Relaxed surfaces of TiSi2 (Fddd)

Miller indices refer to the conventional cell with roughly a = 4.8 Å, b = 8.3 Å, c = 8.6 Å. A slab's termination, or an adsorbate's site, needn't be the most stable one. Unless it was free, the lattice is the bulk crystal's, which may come from another functional.

A (111) slab (8 Si and 4 Ti atoms), relaxed in r2SCAN:
12
Lattice="4.7575 0 0 -1.1994 4.736 0 0 0 21.8564" pbc="T T F"
Si 0.116 1.564 7.656
Si 2.4 4.383 8.273
Ti 2.416 1.92 8.648
Ti 0.068 3.838 9.372
Si -0.016 1.269 10
Si 2.363 3.299 10.801
Si 2.434 0.766 11.056
Si 0.057 2.797 11.856
Ti -0.028 0.227 12.485
Ti 2.382 2.146 13.208
Si 1.198 4.418 13.583
Si -0.076 2.502 14.2

A (111) slab with O added as an adsorbate (1 O, 16 Si and 8 Ti atoms), relaxed in r2SCAN with the first 14 atoms held:
25
Lattice="3.5581 4.736 0 -5.9568 4.736 0 0 0 21.8564" pbc="T T F"
Si 0.116 1.564 6.406
Si -1.083 6.3 6.406
Si -2.357 4.383 7.023
Si 2.4 4.383 7.023
Ti -2.342 1.92 7.398
Ti -3.541 6.656 7.398
Ti -4.689 3.838 8.122
Ti 0.068 3.838 8.122
Si -0.016 1.269 8.75
Si -1.216 6.005 8.75
Si -2.394 3.299 9.551
Si 2.363 3.299 9.551
Si -3.523 5.502 9.806
Si 1.235 5.502 9.806
Si 0.055 2.773 10.599
Si -1.195 7.484 10.686
Ti -0.013 0.241 11.182
Ti -1.198 4.911 11.168
Ti -2.369 2.063 11.98
Ti -3.498 6.822 12.113
Si -3.615 4.278 12.237
Si 1.2 4.333 12.282
Si -0.086 2.439 12.947
Si -1.022 6.876 13.109
O -2.497 7.005 13.758

A (111) slab with O added as an adsorbate (1 O, 16 Si and 8 Ti atoms), relaxed in r2SCAN with the first 14 atoms held:
25
Lattice="3.5581 4.736 0 -5.9568 4.736 0 0 0 21.8564" pbc="T T F"
Si 0.116 1.564 6.406
Si -1.083 6.3 6.406
Si -2.357 4.383 7.023
Si 2.4 4.383 7.023
Ti -2.342 1.92 7.398
Ti -3.541 6.656 7.398
Ti -4.689 3.838 8.122
Ti 0.068 3.838 8.122
Si -0.016 1.269 8.75
Si -1.216 6.005 8.75
Si -2.394 3.299 9.551
Si 2.363 3.299 9.551
Si -3.523 5.502 9.806
Si 1.235 5.502 9.806
Si 0.079 2.785 10.637
Si -1.176 7.539 10.637
Ti -1.207 4.953 11.177
Ti -0.001 0.28 11.313
Ti -2.396 2.106 11.94
Ti -3.602 6.852 11.995
Si -3.467 4.257 12.284
Si 1.254 4.416 12.374
O -4.565 5.329 12.909
Si -1.26 6.927 12.942
Si -0.314 2.878 12.998

A (111) slab with O added as an adsorbate (1 O, 16 Si and 8 Ti atoms), relaxed in r2SCAN with the first 14 atoms held:
25
Lattice="3.5581 4.736 0 -5.9568 4.736 0 0 0 21.8564" pbc="T T F"
Si 0.116 1.564 6.406
Si -1.083 6.3 6.406
Si -2.357 4.383 7.023
Si 2.4 4.383 7.023
Ti -2.342 1.92 7.398
Ti -3.541 6.656 7.398
Ti -4.689 3.838 8.122
Ti 0.068 3.838 8.122
Si -0.016 1.269 8.75
Si -1.216 6.005 8.75
Si -2.394 3.299 9.551
Si 2.363 3.299 9.551
Si -3.523 5.502 9.806
Si 1.235 5.502 9.806
Si -1.148 7.534 10.6
Si 0.036 2.806 10.656
Ti -0.011 0.213 11.218
Ti -1.219 4.975 11.22
Ti -2.396 2.111 11.966
Ti -3.57 6.873 11.98
Si -3.532 4.405 12.335
Si 1.189 4.389 12.31
Si -1.264 7.216 12.939
Si -0.166 2.19 13
O 1.172 3.099 13.531

A (111) slab (16 Si and 8 Ti atoms), relaxed in r2SCAN with the first 14 atoms held:
24
Lattice="3.5581 4.736 0 -5.9568 4.736 0 0 0 21.8564" pbc="T T F"
Si 0.116 1.564 6.406
Si -1.083 6.3 6.406
Si -2.357 4.383 7.023
Si 2.4 4.383 7.023
Ti -2.342 1.92 7.398
Ti -3.541 6.656 7.398
Ti -4.689 3.838 8.122
Ti 0.068 3.838 8.122
Si -0.016 1.269 8.75
Si -1.216 6.005 8.75
Si -2.394 3.299 9.551
Si 2.363 3.299 9.551
Si -3.523 5.502 9.806
Si 1.235 5.502 9.806
Si 0.057 2.799 10.606
Si -1.141 7.536 10.604
Ti -0.03 0.231 11.237
Ti -1.229 4.967 11.239
Ti -2.379 2.152 11.957
Ti -3.579 6.887 11.956
Si -3.56 4.426 12.338
Si 1.197 4.426 12.335
Si -0.082 2.511 12.95
Si -1.28 7.242 12.946
